Relaxed point defects in LuBiO3 (R3c)

Each is one defect in a periodic cell, named by the atoms that it adds and removes. Nearby atoms may have rearranged, and its site needn't be the most stable one. Unless it was free, the lattice is the bulk crystal's, which may come from another functional.

O in place of one Lu atom (Bi12Lu11O37, charge -1, atomic moments summing to 1.7 μB), loosely relaxed in r2SCAN:
60
Lattice="5.9555 -6.8768 -4.9651 -2.9778 8.5961 -4.9651 5.9555 6.8768 4.9651" pbc="T T T"
O 3.616 3.407 -8.404
O 4.002 0.293 -8.334
Bi 2.892 1.765 -7.117
O 1.898 3.954 -5.872
O 4.588 4.939 -5.855
O 4.974 -1.292 -5.809
O 5.35 1.538 -5.84
O 2.367 6.748 -5.844
Lu 2.992 -1.732 -4.953
Lu 5.971 3.455 -5.009
Bi 2.994 5.202 -4.297
Bi 5.903 0.006 -4.233
Bi 8.918 5.342 -4.208
O 6.56 5.032 -3.454
O 7.225 -1.899 -3.405
O 3.587 -0.188 -3.391
O 1.108 2.218 -3.363
O 6.984 2.212 -3.377
O 3.993 7.29 -3.432
O 1.37 8.364 -3.36
O 7.087 8.399 -3.373
O 3.699 10.148 -3.386
O 3.959 -2.976 -3.336
O 4.38 3.273 -3.329
O 0.57 4.991 -3.307
Lu 5.903 -3.353 -2.493
Lu 3.052 1.73 -2.499
Lu 8.849 1.755 -2.523
Lu 5.892 6.851 -2.486
Lu 2.894 11.99 -2.464
Lu -0.012 6.928 -2.446
Bi 0.079 3.513 -1.81
Bi 5.931 3.461 -1.776
Bi 2.882 -1.691 -1.738
Bi 8.964 -1.715 -1.703
Bi 2.903 8.544 -1.718
O 10.835 1.173 -0.995
O 4.793 1.604 -1.002
O 1.919 10.521 -1.046
O 2.242 0.409 -0.931
O 2.361 3.27 -0.877
O 4.877 5.605 -0.855
O 7.538 6.551 -0.896
O 1.642 6.678 -0.873
O 5.367 8.413 -0.856
O 2.134 13.307 -0.867
O 7.959 0.514 -0.827
O 8.591 3.175 -0.849
O 4.557 11.805 -0.849
Lu 5.936 0.045 -0.01
Lu 5.941 10.318 0.006
Lu 2.951 5.174 0.066
Bi 2.745 1.681 0.698
Bi 5.981 6.886 0.687
Bi 8.791 1.695 0.88
O 3.935 3.914 1.644
O 7.26 4.887 1.613
O 3.577 6.718 1.657
O 4.408 9.961 1.664
O 5.675 7.106 3.787

O in place of one Lu atom (Bi12Lu11O37, charge -3), loosely relaxed in r2SCAN:
60
Lattice="5.9555 -6.8768 -4.9651 -2.9778 8.5961 -4.9651 5.9555 6.8768 4.9651" pbc="T T T"
Bi 3.048 1.594 -9.557
O 3.933 3.411 -8.495
Lu 3.02 5.006 -7.439
O 2.498 6.726 -5.887
O 5.542 1.428 -5.752
O 1.925 4.034 -5.756
O 4.643 4.909 -5.842
O 4.986 -1.373 -5.729
Lu 5.916 3.373 -4.959
Lu 2.983 -1.73 -4.89
Lu 0.075 3.405 -4.897
Lu 2.989 8.575 -4.935
Bi 6.052 -0.086 -4.214
Bi 8.922 4.985 -4.179
Bi 3.043 5.144 -4.245
O -1.873 6.833 -3.508
O 7.003 8.497 -3.486
O 7.299 -2.079 -3.362
O 1.147 2.112 -3.354
O 4.29 3.181 -3.428
O 1.358 8.199 -3.354
O 4.02 -3.067 -3.306
O 3.677 -0.295 -3.267
O 7.032 2.263 -3.298
O 0.696 4.929 -3.269
O 6.476 5.028 -3.333
O 4.077 7.388 -3.294
O 3.431 10.109 -3.301
Lu 3.095 1.65 -2.487
Lu -0.072 6.833 -2.408
Lu 6.028 6.939 -2.377
Lu 2.96 12.034 -2.373
Lu 8.939 1.788 -2.327
Bi 3.092 -1.784 -1.686
Bi 8.905 -1.697 -1.746
Bi 0.174 3.428 -1.736
Bi 5.988 3.497 -1.739
Bi 2.9 8.525 -1.736
O 4.779 1.443 -0.985
O 2.562 3.211 -0.887
O 8.13 3.368 -0.852
O 1.635 6.489 -0.894
O 1.888 10.615 -0.934
O 2.21 0.354 -0.814
O 4.886 5.679 -0.809
O 5.346 8.417 -0.768
O 4.559 11.626 -0.819
O 2.237 13.371 -0.752
O 7.938 0.54 -0.739
O 7.498 6.555 -0.695
O 10.42 2.044 -0.516
Lu 3.006 5.141 0.05
Bi 3.052 1.711 0.719
Bi 5.954 6.895 0.785
Bi 8.744 1.669 0.997
O 3.296 6.747 1.606
O 4.045 3.997 1.686
O 4.439 10.077 1.741
O 7.348 4.898 1.761
O 4.946 7.869 3.479

O in place of one Lu atom (Bi12Lu11O37, charge -5), loosely relaxed in r2SCAN:
60
Lattice="5.9555 -6.8768 -4.9651 -2.9778 8.5961 -4.9651 5.9555 6.8768 4.9651" pbc="T T T"
Bi 2.967 1.653 -9.762
Lu 3.01 5.015 -7.427
O 4.723 4.851 -5.984
O 5.627 1.447 -5.835
O 1.987 3.954 -5.769
O 2.571 6.702 -5.838
O 4.963 -1.327 -5.71
Lu 5.939 3.37 -4.962
Lu 0.106 3.426 -4.856
Lu 3.032 8.57 -4.89
Lu 3.014 -1.822 -4.845
Bi 6.074 -0.045 -4.257
Bi 8.938 5.038 -4.157
Bi 2.985 5.107 -4.215
O 6.8 -5.039 -3.783
O -1.778 6.891 -3.658
O 4.233 3.11 -3.574
O 1.192 2.002 -3.461
O 7.27 -2.067 -3.379
O 0.831 4.95 -3.394
O 1.385 8.125 -3.353
O 7.016 8.55 -3.447
O 7.07 2.273 -3.286
O 6.439 5.05 -3.341
O 3.33 10.121 -3.281
O 3.677 -0.317 -3.231
O 4.108 7.431 -3.232
O 3.963 -3.026 -3.091
Lu 3.12 1.638 -2.52
Lu -0.037 6.712 -2.44
Lu 6.063 6.953 -2.29
Lu 2.95 12.025 -2.348
Lu 8.976 1.771 -2.224
Bi 8.836 -1.743 -1.757
Bi 5.913 3.537 -1.75
Bi 2.882 8.509 -1.716
Bi 3.065 -1.731 -1.589
Bi 0.012 2.964 -1.589
O 4.734 1.337 -0.953
O 2.66 3.188 -0.881
O 7.875 3.452 -0.858
O 4.863 5.635 -0.89
O 1.659 6.475 -0.9
O 1.923 10.653 -0.881
O 2.129 0.421 -0.843
O 4.568 11.633 -0.796
O 7.989 0.55 -0.661
O 7.571 6.511 -0.689
O 5.345 8.429 -0.725
O 2.202 13.358 -0.726
O 10.132 2.547 -0.359
Lu 3.027 5.136 0.035
Bi 3.039 1.702 0.694
Bi 5.991 6.934 0.903
Bi 8.788 1.715 1.085
O 3.23 6.754 1.613
O 4.042 4.004 1.698
O 4.457 10.088 1.77
O 7.353 4.927 1.874
O 5.281 7.752 3.1

O in place of one Lu atom (Bi12Lu11O37, charge +4, atomic moments summing to 0.9 μB), loosely relaxed in r2SCAN:
60
Lattice="5.9555 -6.8768 -4.9651 -2.9778 8.5961 -4.9651 5.9555 6.8768 4.9651" pbc="T T T"
O 3.776 3.287 -8.268
O 3.814 -0.113 -8.179
Lu 2.917 5.117 -7.426
Bi 2.986 1.798 -6.922
O 5.203 1.563 -5.947
O 2.371 6.729 -5.874
O 2.005 3.766 -5.78
O 4.559 4.945 -5.808
O 5.1 -1.358 -5.718
Lu 5.923 3.439 -5.02
Lu 3.014 -1.684 -4.949
Bi 2.989 5.171 -4.257
Bi 5.987 -0.069 -4.189
Bi 8.931 5.117 -4.208
O 7.183 -2.004 -3.471
O 3.873 10.333 -3.463
O 3.869 -3.449 -3.363
O 3.782 -0.291 -3.352
O 0.949 2.066 -3.39
O 6.977 2.266 -3.425
O 6.948 5.21 -3.424
O 1.254 8.426 -3.422
O 4.422 3.348 -3.327
O 0.563 4.848 -3.281
O 3.935 7.391 -3.301
O 6.861 8.824 -3.163
Lu 3.049 1.717 -2.563
Lu 8.836 1.742 -2.6
Lu -0.035 6.821 -2.459
Lu 5.935 6.926 -2.413
Bi 8.802 -1.713 -1.881
Bi 0.161 3.409 -1.697
Bi 5.923 3.393 -1.714
Bi 2.94 8.445 -1.685
Bi 2.942 -1.592 -1.638
O 10.71 0.825 -1.074
O 2.335 0.39 -0.951
O 4.78 1.648 -1.02
O 2.256 3.276 -1.036
O 4.914 5.527 -1.006
O 1.737 6.683 -1.037
O 2.225 14.043 -0.992
O 1.871 11.159 -0.877
O 7.91 0.54 -0.839
O 8.72 3.132 -0.845
O 7.542 6.682 -0.776
O 5.162 8.354 -0.768
O 4.493 11.948 -0.774
Lu 3.006 5.131 -0.072
Lu 5.897 0.037 0.002
Lu 5.935 10.29 -0.008
Bi 2.855 1.624 0.736
Bi 8.832 1.722 0.746
Bi 5.956 6.861 0.764
O 3.996 10.273 1.437
O 3.37 6.71 1.515
O 4.029 3.981 1.59
O 7.377 5.004 1.637
Lu 5.997 3.507 2.411
O 5.695 6.744 3.84

O in place of one Lu atom (Bi12Lu11O37, charge +2, atomic moments summing to 0.9 μB), loosely relaxed in r2SCAN:
60
Lattice="5.9555 -6.8768 -4.9651 -2.9778 8.5961 -4.9651 5.9555 6.8768 4.9651" pbc="T T T"
O 3.699 3.279 -8.31
O 3.839 -0.128 -8.135
Bi 2.852 1.766 -6.942
O 2.382 6.739 -5.876
O 5.476 1.515 -5.814
O 1.908 3.818 -5.85
O 4.537 4.935 -5.786
O 5.142 -1.36 -5.716
Lu 3.053 -1.706 -4.973
Lu 5.951 3.478 -4.977
Bi 2.959 5.202 -4.284
Bi 5.952 0.018 -4.178
O 1.189 8.409 -3.469
O 3.725 10.295 -3.512
O 3.942 -3.048 -3.351
O 7.262 -2.025 -3.431
O 3.76 -0.139 -3.408
O 0.94 2.096 -3.394
O 6.947 2.264 -3.389
O 6.964 5.174 -3.448
O 4.426 3.404 -3.298
O 0.514 4.849 -3.277
O 3.95 7.379 -3.339
O 7.06 8.515 -3.134
Lu 3.029 1.781 -2.554
Lu 8.802 1.778 -2.575
Lu 5.904 -3.444 -2.496
Lu -0.006 6.834 -2.428
Lu 5.935 6.856 -2.424
Bi 8.8 -1.629 -1.858
Bi 2.991 -1.625 -1.732
Bi 0.134 3.443 -1.692
Bi 5.944 3.401 -1.666
Bi 2.954 8.439 -1.713
O 1.822 6.641 -1.104
O 2.312 0.451 -0.981
O 7.824 0.522 -0.966
O 10.69 0.576 -1.016
O 4.756 1.674 -1.022
O 2.207 3.338 -1.044
O 8.654 3.216 -0.907
O 4.942 5.504 -0.924
O 1.905 11.104 -0.883
O 2.295 13.845 -0.909
O 7.528 6.681 -0.774
O 5.141 8.354 -0.801
O 4.535 11.921 -0.825
Lu 5.899 0.081 -0.017
Lu 3.002 5.133 -0.035
Lu 5.901 10.276 0.004
Bi 2.795 1.592 0.738
Bi 2.99 12.042 0.704
Bi 8.836 1.721 0.77
Bi 5.963 6.831 0.768
O 3.972 10.277 1.375
O 3.381 6.749 1.52
O 4.054 4.023 1.612
O 7.348 4.999 1.603
Lu 5.976 3.482 2.392
O 5.72 6.593 4.106

O in place of one Lu atom (Bi12Lu11O37, charge -2, atomic moments summing to 0.9 μB), loosely relaxed in r2SCAN:
60
Lattice="5.9555 -6.8768 -4.9651 -2.9778 8.5961 -4.9651 5.9555 6.8768 4.9651" pbc="T T T"
Bi 3.065 1.567 -9.582
O 3.817 3.361 -8.566
Lu 2.997 4.984 -7.44
O 4.634 4.875 -5.855
O 2.505 6.714 -5.888
O 1.928 4.018 -5.751
O 4.989 -1.368 -5.742
O 5.559 1.434 -5.741
Lu 2.99 -1.718 -4.884
Lu 0.076 3.391 -4.903
Lu 5.926 3.377 -4.942
Lu 2.983 8.569 -4.934
Bi 3.042 5.135 -4.259
Bi 6.055 -0.072 -4.22
Bi 8.949 4.973 -4.174
O 7.086 8.482 -3.561
O -1.869 6.918 -3.504
O 7.315 -2.118 -3.358
O 1.133 2.108 -3.352
O 4.299 3.175 -3.398
O 4.002 -3.076 -3.294
O 3.683 -0.288 -3.257
O 7.023 2.25 -3.278
O 0.673 4.938 -3.281
O 6.499 5.011 -3.311
O 4.095 7.413 -3.292
O 1.365 8.226 -3.347
O 3.426 10.137 -3.309
Lu 3.072 1.654 -2.49
Lu -0.05 6.852 -2.406
Lu 6.065 6.952 -2.405
Lu 2.978 12.054 -2.374
Lu 8.92 1.768 -2.339
Bi 8.866 -1.711 -1.77
Bi 3.094 -1.795 -1.685
Bi 0.165 3.452 -1.739
Bi 5.971 3.509 -1.723
Bi 2.93 8.534 -1.74
O 4.688 1.425 -0.918
O 2.541 3.21 -0.883
O 1.652 6.498 -0.901
O 1.909 10.683 -0.881
O 2.124 0.342 -0.785
O 7.925 0.519 -0.755
O 8.125 3.328 -0.776
O 4.901 5.668 -0.843
O 5.364 8.412 -0.807
O 4.579 11.641 -0.814
O 7.507 6.55 -0.711
O 2.321 13.43 -0.723
O 10.379 2.069 -0.559
Lu 3.022 5.141 0.035
Bi 3.048 1.719 0.716
Bi 5.962 6.894 0.763
Bi 8.72 1.694 0.967
O 3.296 6.735 1.612
O 4.062 3.992 1.683
O 4.429 10.037 1.73
O 7.354 4.92 1.765
O 4.968 7.834 3.584

O in place of one Lu atom (Bi12Lu11O37, charge -4, atomic moments summing to 0.9 μB), relaxed in r2SCAN:
60
Lattice="5.9555 -6.8768 -4.9651 -2.9778 8.5961 -4.9651 5.9555 6.8768 4.9651" pbc="T T T"
Bi 2.953 1.707 -9.741
O 3.898 3.409 -8.55
Lu 2.985 4.987 -7.444
O 4.638 4.855 -5.874
O 2.529 6.718 -5.869
O 5.607 1.435 -5.773
O 1.916 4.009 -5.772
O 4.971 -1.354 -5.723
Lu 3.005 -1.723 -4.855
Lu 0.053 3.443 -4.9
Lu 5.937 3.367 -4.929
Lu 3.014 8.575 -4.902
Bi 6.113 -0.08 -4.232
Bi 3 5.116 -4.242
Bi 8.914 5.08 -4.17
O -1.854 6.959 -3.618
O 4.292 3.184 -3.453
O 7.262 -2.135 -3.397
O 1.213 2.106 -3.449
O 1.353 8.144 -3.357
O 7.022 8.505 -3.429
O 7.079 2.261 -3.258
O 0.696 4.904 -3.294
O 6.48 5.04 -3.301
O 3.342 10.114 -3.278
O 3.971 -3.025 -3.224
O 3.69 -0.285 -3.242
O 4.071 7.388 -3.241
Lu 3.133 1.667 -2.493
Lu -0.092 6.773 -2.429
Lu 2.94 12.039 -2.36
Lu 9.033 1.732 -2.25
Lu 6.021 6.948 -2.325
Bi 8.828 -1.745 -1.756
Bi 0.098 3.201 -1.739
Bi 6.037 3.48 -1.714
Bi 2.852 8.523 -1.718
Bi 3.071 -1.729 -1.637
O 4.783 1.405 -0.971
O 2.583 3.183 -0.872
O 8.109 3.409 -0.853
O 1.649 6.462 -0.914
O 1.895 10.648 -0.894
O 2.18 0.397 -0.835
O 4.911 5.666 -0.77
O 4.553 11.682 -0.818
O 7.964 0.533 -0.678
O 7.541 6.585 -0.673
O 5.329 8.427 -0.731
O 2.17 13.371 -0.748
O 10.366 2.101 -0.372
Lu 3.017 5.118 0.037
Bi 3.048 1.691 0.723
Bi 5.997 6.94 0.854
Bi 8.801 1.692 1.04
O 3.153 6.72 1.612
O 4.016 3.984 1.7
O 4.414 10.104 1.736
O 7.32 4.96 1.809
O 5.259 7.758 2.96

O in place of one Bi atom (Bi11Lu12O37, charge +1), loosely relaxed in r2SCAN:
60
Lattice="5.9555 -6.8768 -4.9651 -2.9778 8.5961 -4.9651 5.9555 6.8768 4.9651" pbc="T T T"
Lu 3.054 1.668 -9.747
O 3.782 3.378 -8.589
Lu 2.985 5.04 -7.481
O 2.236 1.134 -6.63
O 4.63 4.995 -5.867
O 2.378 6.755 -5.925
O 5.022 -1.32 -5.79
O 5.51 1.503 -5.826
O 1.858 4.059 -5.816
Lu 3.047 -1.69 -4.968
Lu 5.886 3.416 -4.987
Bi 6.038 0.033 -4.27
Bi 2.872 5.253 -4.32
O -1.932 6.75 -3.677
O 6.915 5.063 -3.475
O 3.478 10.195 -3.467
O 4.009 -3.046 -3.422
O 7.333 -1.999 -3.402
O 3.592 -0.21 -3.36
O 6.993 2.184 -3.357
O 4.03 7.412 -3.417
O 1.286 8.299 -3.423
O 0.864 2.117 -3.317
O 4.364 3.286 -3.337
O 0.624 4.905 -3.27
O 7.554 8.138 -2.972
Lu 2.95 1.716 -2.573
Lu 8.949 1.76 -2.474
Lu 5.85 6.794 -2.465
Lu -0.124 6.874 -2.469
Bi 2.873 8.6 -1.852
Bi 3.009 -1.739 -1.802
Bi 8.854 -1.749 -1.784
Bi 5.932 3.264 -1.738
Bi 0.113 3.491 -1.669
O 4.651 1.54 -1.077
O 7.693 6.732 -1.056
O 7.819 0.519 -0.965
O 2.298 3.285 -0.974
O 2.002 0.405 -0.883
O 4.999 5.541 -0.901
O 1.677 6.614 -0.941
O 1.902 10.759 -0.923
O 4.531 11.692 -0.936
O 2.314 13.528 -0.854
O 10.507 1.27 -0.805
O 8.399 3.237 -0.812
O 5.312 8.341 -0.829
Lu 5.909 0.052 -0.067
Lu 3 5.168 -0.041
Lu 5.967 10.292 -0.01
Bi 2.944 11.985 0.551
Bi 2.901 1.747 0.697
Bi 8.869 1.75 0.673
Bi 5.798 6.909 0.798
O 7.325 4.927 1.545
O 3.629 6.799 1.48
O 4.03 10.37 1.516
O 3.984 3.958 1.602
Lu 5.949 3.485 2.401

O in place of one Bi atom (Bi11Lu12O37, charge -1), loosely relaxed in r2SCAN:
60
Lattice="5.9555 -6.8768 -4.9651 -2.9778 8.5961 -4.9651 5.9555 6.8768 4.9651" pbc="T T T"
O 3.7 0.181 -8.089
Lu 2.896 5.035 -7.448
O 4.576 4.912 -5.916
O 1.907 4.042 -5.754
O 2.425 6.786 -5.829
O 5.007 -1.326 -5.669
O 5.456 1.456 -5.702
Lu 5.879 3.418 -5.019
Lu 0.023 3.474 -4.95
Lu 2.971 -1.677 -4.882
Lu 2.936 8.66 -4.898
Lu 8.816 8.632 -4.744
Bi 8.807 5.032 -4.255
Bi 2.939 5.235 -4.284
Bi 5.936 -0.002 -4.136
O -1.234 7.569 -4.107
O 6.637 -5.081 -3.752
O 6.892 8.731 -3.523
O 3.944 10.335 -3.48
O 3.838 -3.424 -3.449
O 7.254 -2.031 -3.362
O 1.054 2.175 -3.375
O 7.017 2.331 -3.355
O 4.339 3.244 -3.375
O 6.461 5.095 -3.417
O 3.698 -0.278 -3.304
O 0.585 4.986 -3.261
O 4.022 7.421 -3.265
O 1.437 8.397 -3.231
Lu 3.031 1.71 -2.578
Lu 8.917 1.725 -2.531
Lu -0.071 6.913 -2.358
Lu 6.019 7.024 -2.432
Lu 2.97 12.041 -2.435
Bi 8.836 -1.764 -1.784
Bi 0.038 3.395 -1.768
Bi 5.908 3.539 -1.826
Bi 2.922 8.399 -1.626
Bi 2.761 -1.594 -1.536
O 1.865 0.459 -1.093
O 4.625 1.467 -0.961
O 1.89 10.721 -0.959
O 7.845 0.518 -0.889
O 10.476 1.449 -0.903
O 2.424 3.24 -0.943
O 8.34 3.289 -0.878
O 4.839 5.684 -0.894
O 1.713 6.63 -0.917
O 7.477 6.491 -0.792
O 5.376 8.424 -0.794
O 4.559 11.827 -0.816
O 2.331 13.542 -0.771
Lu 2.969 5.128 0.017
Bi 2.819 1.732 0.645
Bi 8.864 1.771 0.574
Bi 5.929 6.907 0.716
O 3.983 3.881 1.641
O 3.454 6.688 1.589
O 4.363 10.034 1.625
O 7.327 4.977 1.749

O in place of one Bi atom (Bi11Lu12O37, charge -3), loosely relaxed in r2SCAN:
60
Lattice="5.9555 -6.8768 -4.9651 -2.9778 8.5961 -4.9651 5.9555 6.8768 4.9651" pbc="T T T"
Lu 2.926 1.73 -9.718
O 3.655 0.433 -7.966
Lu 2.966 5.091 -7.419
O 1.907 4.044 -5.764
O 4.596 4.974 -5.837
O 2.362 6.762 -5.811
O 4.982 -1.31 -5.749
O 5.499 1.515 -5.729
Lu 2.988 -1.683 -4.96
Lu 0.033 3.435 -4.952
Lu 5.883 3.461 -4.958
Bi 5.983 0.017 -4.207
Bi 2.912 5.231 -4.232
O -1.384 7.047 -4.181
O 6.621 -5.078 -3.697
O 6.972 8.389 -3.691
O 1.041 2.176 -3.352
O 4.006 -2.941 -3.308
O 7.295 -1.971 -3.301
O 3.575 -0.185 -3.336
O 6.98 2.24 -3.338
O 4.328 3.261 -3.343
O 0.613 4.964 -3.267
O 6.543 5.019 -3.344
O 4.016 7.378 -3.298
O 1.346 8.294 -3.291
O 3.491 10.137 -3.35
Lu 3.008 1.736 -2.524
Lu 8.926 1.771 -2.47
Lu 6.034 6.966 -2.454
Lu -0.11 6.91 -2.389
Bi 2.959 -1.724 -1.766
Bi 5.989 3.514 -1.766
Bi 2.937 8.563 -1.77
Bi 8.906 -1.688 -1.726
Bi 0.024 3.395 -1.749
O 1.885 0.549 -0.968
O 4.606 1.485 -0.953
O 8.334 3.348 -0.95
O 4.583 11.661 -0.964
O 7.806 0.539 -0.881
O 10.515 1.459 -0.9
O 2.408 3.306 -0.903
O 1.632 6.61 -0.863
O 1.889 10.786 -0.872
O 2.357 13.563 -0.876
O 4.866 5.637 -0.841
O 7.479 6.539 -0.793
O 5.378 8.415 -0.835
Lu 5.88 0.063 0.027
Lu 2.96 5.186 0.051
Bi 2.809 1.756 0.644
Bi 2.981 12.014 0.639
Bi 8.91 1.655 0.704
Bi 5.957 6.872 0.714
O 7.302 4.895 1.621
O 3.474 6.728 1.63
O 4.357 10.068 1.611
O 3.965 3.936 1.662
Lu 5.922 3.447 2.48

O in place of one Bi atom (Bi11Lu12O37, charge -5), loosely relaxed in r2SCAN:
60
Lattice="5.9555 -6.8768 -4.9651 -2.9778 8.5961 -4.9651 5.9555 6.8768 4.9651" pbc="T T T"
O 3.728 3.403 -8.576
Lu 2.914 5.036 -7.426
O 4.931 -1.295 -5.868
O 5.504 1.479 -5.866
O 4.648 4.94 -5.859
O 2.499 6.705 -5.827
O 1.981 3.979 -5.717
Lu 5.938 3.407 -5.018
Lu 0.068 3.425 -4.93
Lu 3.013 -1.631 -4.837
Lu 8.753 8.546 -4.528
Bi 5.932 0.029 -4.287
O -1.279 6.991 -4.283
Bi 3.026 5.222 -4.234
Bi 8.879 5.33 -4.099
O 4.092 -3.1 -3.523
O 3.801 -0.036 -3.525
O 6.842 8.874 -3.458
O 7.279 -2.088 -3.363
O 6.938 2.231 -3.386
O 4.311 3.251 -3.397
O 6.505 5.033 -3.364
O 1.411 8.183 -3.374
O 3.43 10.138 -3.366
O 1.04 2.079 -3.309
O 0.661 4.877 -3.288
O 4.157 7.402 -3.328
O 8.431 7.035 -2.935
Lu 3.055 1.7 -2.556
Lu 8.873 1.788 -2.483
Lu -0.037 6.81 -2.501
Lu 6.288 7.077 -2.373
Lu 2.902 11.992 -2.374
Bi 8.8 -1.696 -1.801
Bi 5.997 3.585 -1.797
Bi 2.969 8.481 -1.809
Bi -0.022 3.288 -1.717
Bi 2.691 -1.727 -1.343
O 8.28 3.57 -1.155
O 1.878 0.462 -0.976
O 7.778 0.583 -0.967
O 4.582 1.383 -0.964
O 1.705 6.532 -1.036
O 1.854 10.707 -0.965
O 4.745 11.698 -1.05
O 10.481 1.478 -0.886
O 2.457 3.218 -0.884
O 4.887 5.61 -0.843
O 5.37 8.392 -0.755
O 2.302 13.552 -0.809
O 7.423 6.573 -0.529
Lu 5.941 0.03 -0.01
Lu 2.957 5.145 -0.01
Bi 2.871 1.679 0.637
Bi 8.783 1.92 0.701
Bi 5.858 6.878 0.836
O 3.316 6.748 1.551
O 4.437 9.982 1.647
O 3.995 3.983 1.659
O 7.311 4.962 1.821

O in place of one Bi atom (Bi11Lu12O37, charge +2, atomic moments summing to 0.9 μB), loosely relaxed in r2SCAN:
60
Lattice="5.9555 -6.8768 -4.9651 -2.9778 8.5961 -4.9651 5.9555 6.8768 4.9651" pbc="T T T"
O 3.768 3.381 -8.59
Lu 2.965 5.031 -7.457
O 2.373 1.063 -6.668
O 4.646 5.004 -5.872
O 2.321 6.714 -5.905
O 5.03 -1.334 -5.783
O 5.468 1.494 -5.807
O 1.895 3.99 -5.778
Lu 5.886 3.403 -4.991
Lu 3.08 -1.749 -4.924
Lu -2.864 8.571 -4.857
Bi 6.022 0.035 -4.251
Bi 2.861 5.219 -4.282
O -1.938 6.794 -3.671
O 6.946 5.142 -3.49
O 3.481 10.207 -3.511
O 3.977 -3.072 -3.384
O 7.321 -2.002 -3.392
O 3.599 -0.217 -3.364
O 6.973 2.2 -3.359
O 4.036 7.418 -3.427
O 1.282 8.326 -3.401
O 0.844 2.102 -3.31
O 4.351 3.3 -3.339
O 0.63 4.9 -3.264
O 7.626 8.168 -2.859
Lu 2.948 1.71 -2.585
Lu 8.935 1.766 -2.478
Lu 5.798 6.773 -2.456
Lu -0.124 6.877 -2.453
Bi 8.833 -1.807 -1.754
Bi 2.997 -1.731 -1.782
Bi 2.861 8.623 -1.848
Bi 5.897 3.226 -1.721
Bi 0.136 3.487 -1.644
O 4.65 1.511 -1.104
O 7.797 6.817 -1.069
O 7.789 0.511 -0.983
O 2.307 3.307 -0.988
O 4.541 11.701 -0.967
O 2 0.43 -0.906
O 4.996 5.547 -0.908
O 1.678 6.653 -0.937
O 5.398 8.337 -0.869
O 1.898 10.763 -0.943
O 2.333 13.544 -0.872
O 10.499 1.246 -0.814
O 8.4 3.21 -0.796
Lu 5.889 0.024 -0.071
Lu 2.987 5.192 -0.027
Lu 5.96 10.301 -0.002
Bi 2.953 11.995 0.538
Bi 8.827 1.701 0.653
Bi 2.878 1.767 0.71
Bi 5.767 6.924 0.829
O 3.654 6.849 1.436
O 7.298 4.959 1.516
O 3.999 10.354 1.477
O 3.97 3.962 1.597
Lu 5.946 3.49 2.378

O in place of one Bi atom (Bi11Lu12O37, charge -2, atomic moments summing to 0.9 μB), loosely relaxed in r2SCAN:
60
Lattice="5.9555 -6.8768 -4.9651 -2.9778 8.5961 -4.9651 5.9555 6.8768 4.9651" pbc="T T T"
O 3.74 0.127 -8.108
Lu 2.924 5.066 -7.435
O 4.566 4.943 -5.871
O 1.896 4.053 -5.758
O 2.377 6.78 -5.825
O 5.01 -1.324 -5.696
O 5.446 1.478 -5.723
Lu 5.863 3.432 -4.999
Lu 2.995 -1.675 -4.917
Lu 0.025 3.459 -4.94
Lu 8.837 8.617 -4.768
Bi 8.828 5.029 -4.264
Bi 2.924 5.247 -4.257
Bi 5.966 0.006 -4.181
O -1.219 7.563 -4.12
O 6.601 -5.076 -3.735
O 6.987 8.524 -3.583
O 1.048 2.183 -3.367
O 7.004 2.303 -3.35
O 4.333 3.261 -3.353
O 6.492 5.058 -3.398
O 3.687 10.207 -3.376
O 3.895 -3.117 -3.323
O 7.269 -1.999 -3.32
O 3.64 -0.231 -3.329
O 0.588 4.978 -3.269
O 4.04 7.396 -3.308
O 1.425 8.349 -3.259
Lu 3.017 1.72 -2.562
Lu 8.92 1.735 -2.488
Lu -0.054 6.904 -2.373
Lu 6.028 6.984 -2.448
Lu 2.933 12.053 -2.45
Bi 8.861 -1.725 -1.756
Bi 0.026 3.379 -1.751
Bi 5.93 3.529 -1.8
Bi 2.866 -1.688 -1.669
Bi 2.972 8.526 -1.721
O 1.891 0.51 -1.067
O 4.627 1.497 -0.969
O 7.824 0.534 -0.883
O 10.51 1.446 -0.915
O 2.41 3.273 -0.924
O 8.36 3.295 -0.869
O 4.842 5.658 -0.868
O 1.678 6.65 -0.873
O 1.859 10.729 -0.95
O 4.559 11.761 -0.858
O 7.472 6.487 -0.801
O 5.397 8.425 -0.829
O 2.352 13.529 -0.792
Lu 5.897 0.072 0.036
Lu 2.955 5.159 0.034
Bi 2.779 1.709 0.621
Bi 8.879 1.73 0.676
Bi 5.939 6.884 0.704
O 3.465 6.699 1.624
O 4.357 10.037 1.627
O 3.964 3.911 1.654
O 7.292 4.939 1.679
